Relaxed surfaces of AmTe (Fm-3m)

Miller indices refer to the conventional cell with roughly a = 6.5 Å. A slab's termination, or an adsorbate's site, needn't be the most stable one. Unless it was free, the lattice is the bulk crystal's, which may come from another functional.

A (100) slab (5 Am and 5 Te atoms, net moment 35 μB), relaxed in r2SCAN+rVV10:
10
Lattice="4.5374 0 0 0 4.5374 0 0 0 28.0737" pbc="T T F"
Te 0 0 7.528
Am 2.269 2.269 7.723
Am 0 0 10.805
Te 2.269 2.269 10.849
Te 0 0 14.037
Am 2.269 2.269 14.037
Te 2.269 2.269 17.225
Am 0 0 17.269
Am 2.269 2.269 20.351
Te 0 0 20.546
